Relaxed crystal structures

CdTi2O5 (Cmcm), relaxed in HSE06:
{"group": "Cmcm", "cell": {"a": 3.668, "b": 10.178, "c": 10.58}, "sites": [["Cd", "4c", 0, 0.1904, 0.25], ["Ti", "8f", 0, 0.1278, 0.5661], ["O", "4c", 0, 0.8145, 0.25], ["O", "8f", 0, 0.044, 0.1035], ["O", "8f", 0, 0.3168, 0.0525]]}

MgHf2O5 (Cmcm), relaxed in HSE06:
{"group": "Cmcm", "cell": {"a": 3.956, "b": 10.307, "c": 10.413}, "sites": [["Mg", "4c", 0, 0.1843, 0.25], ["Hf", "8f", 0, 0.1372, 0.5682], ["O", "4c", 0, 0.7723, 0.25], ["O", "8f", 0, 0.0488, 0.1131], ["O", "8f", 0, 0.3059, 0.0669]]}
